Relaxed point defects in KZnP (P-6m2)

Each is one defect in a periodic cell, named by the atoms that it adds and removes. Nearby atoms may have rearranged, and its site needn't be the most stable one. Unless it was free, the lattice is the bulk crystal's, which may come from another functional.

One P vacancy (K18P17Zn18, charge +3), relaxed in r2SCAN:
53
Lattice="0 0 10.2343 12.1572 0 0 6.0786 10.5284 0" pbc="T T T"
P 6.15 1.1 2.561
P 10.059 1.097 2.553
Zn 8.108 2.385 2.557
Zn 4.626 2.664 2.558
Zn 11.585 2.662 2.555
P 8.106 4.682 2.555
P 4.033 4.765 2.558
P 12.182 4.767 2.555
Zn 6.116 5.836 2.556
Zn 10.098 5.833 2.557
Zn 14.186 5.896 2.557
P 5.981 8.165 2.553
P 10.227 8.164 2.56
P 14.18 8.177 2.556
Zn 8.104 8.704 2.557
Zn 12.212 9.328 2.558
Zn 16.15 9.325 2.555
K 14.181 3.574 5.198
K 12.164 7.016 5.197
K 16.202 7.017 5.196
K 10.189 10.486 5.197
K 14.182 10.517 5.2
K 18.172 10.486 5.194
K 6.135 3.541 5.278
K 10.073 3.541 5.276
K 8.104 6.95 5.276
P 2.026 1.17 7.672
P 6.077 1.166 7.674
P 10.133 1.166 7.672
Zn 4.055 2.344 7.673
Zn 8.105 2.326 7.673
Zn 12.156 2.343 7.672
P 4.047 4.681 7.672
P 8.106 4.682 7.673
P 12.163 4.681 7.674
Zn 6.063 5.861 7.673
Zn 10.148 5.861 7.674
Zn 14.184 5.863 7.673
P 6.075 8.194 7.673
P 10.135 8.194 7.674
P 14.184 8.189 7.673
Zn 8.105 9.36 7.673
Zn 12.167 9.356 7.673
Zn 16.2 9.356 7.673
K 6.135 3.542 10.069
K 10.073 3.54 10.069
K 14.183 3.574 10.148
K 8.105 6.95 10.07
K 16.201 7.015 10.149
K 14.18 10.517 10.147
K 18.173 10.486 10.149
K 12.163 7.017 10.151
K 10.19 10.486 10.151

One P vacancy (K18P17Zn18, charge -3), relaxed in r2SCAN:
53
Lattice="0 0 10.2343 12.1572 0 0 6.0786 10.5284 0" pbc="T T T"
K 2.017 3.422 0.048
K 6.04 3.47 0.045
K 10.175 3.472 0.041
K 12.149 7.053 0.017
K 16.218 7.056 0.024
K 8.108 7.038 0.055
Zn 8.101 9.493 2.184
Zn 8.105 2.294 2.432
P 4.036 4.661 2.404
P 12.17 4.67 2.398
P 6.058 1.166 2.463
P 10.149 1.164 2.451
P 8.103 4.688 2.536
Zn 6.037 5.865 2.526
Zn 10.159 5.863 2.529
Zn 14.184 5.858 2.509
Zn 16.217 9.364 2.543
P 14.182 8.191 2.57
Zn 12.155 9.369 2.556
P 6.091 8.217 2.69
P 10.12 8.216 2.681
Zn 3.875 2.227 3.005
Zn 12.262 2.269 3.037
K 8.119 0.013 5.036
K 6.052 3.465 5.02
K 10.127 3.483 5.042
K 8.101 7.027 5.06
K 12.162 6.989 5.082
K 16.196 7 5.079
K 6.188 10.443 5.149
K 14.185 3.656 5.162
K 10.075 10.437 5.159
Zn 12.167 2.338 7.55
P 6.094 1.166 7.637
P 10.134 1.168 7.63
Zn 4.049 2.336 7.564
P 8.105 4.68 7.647
Zn 8.111 2.335 7.658
P 4.058 4.685 7.691
P 12.157 4.688 7.679
Zn 6.074 5.849 7.68
Zn 10.134 5.848 7.684
Zn 14.188 5.854 7.699
P 6.08 8.181 7.692
P 10.132 8.186 7.709
P 14.183 8.189 7.657
Zn 12.159 9.36 7.655
Zn 16.212 9.363 7.669
P 2.038 1.183 7.765
Zn 8.102 9.369 7.791
K 4.117 0.084 10.233
K 12.09 0.074 10.229
K 14.189 10.483 10.23

K in place of one Zn atom (K19P18Zn17, charge -1), loosely relaxed in r2SCAN:
54
Lattice="0 0 10.2343 12.1572 0 0 6.0786 10.5284 0" pbc="T T T"
K 12.174 0.083 0.029
K 6.08 3.496 0.037
K 16.201 7.025 0.047
K 12.164 7.077 0.011
K 10.243 3.481 0.067
K 14.071 3.459 0.088
K 8.12 7.025 0.053
P 10.021 1.099 2.183
P 2.137 1.103 2.271
P 12.158 4.817 2.365
Zn 4.062 2.303 2.5
Zn 8.106 2.302 2.481
P 4.049 4.685 2.545
Zn 10.165 5.898 2.524
Zn 14.155 5.898 2.524
Zn 8.149 9.374 2.511
Zn 16.176 9.378 2.493
P 6.084 1.176 2.593
P 8.117 4.682 2.558
Zn 6.083 5.851 2.568
P 6.083 8.192 2.578
P 10.136 8.202 2.639
P 14.193 8.201 2.64
Zn 12.165 9.367 2.589
K 12.121 2.285 3.853
K 4.048 0.013 5.04
K 8.12 0.015 5.027
K 6.079 3.487 5.054
K 2.279 3.676 5.128
K 8.124 7.025 5.074
K 12.163 7.013 5.061
K 16.197 7.024 5.068
K 9.867 3.708 5.156
K 6.098 10.172 5.174
P 2.025 1.176 7.496
P 10.141 1.178 7.46
Zn 12.163 2.348 7.537
P 6.081 1.174 7.635
P 12.163 4.681 7.559
Zn 12.162 9.364 7.634
Zn 4.053 2.342 7.656
Zn 8.11 2.34 7.651
P 4.059 4.685 7.713
P 8.106 4.686 7.731
Zn 6.082 5.852 7.715
Zn 10.142 5.859 7.693
Zn 14.184 5.858 7.683
P 10.137 8.191 7.696
P 14.188 8.192 7.679
Zn 8.121 9.368 7.679
Zn 16.206 9.37 7.667
P 6.084 8.187 7.75
K 10.198 10.5 10.223
K 14.102 10.486 10.204
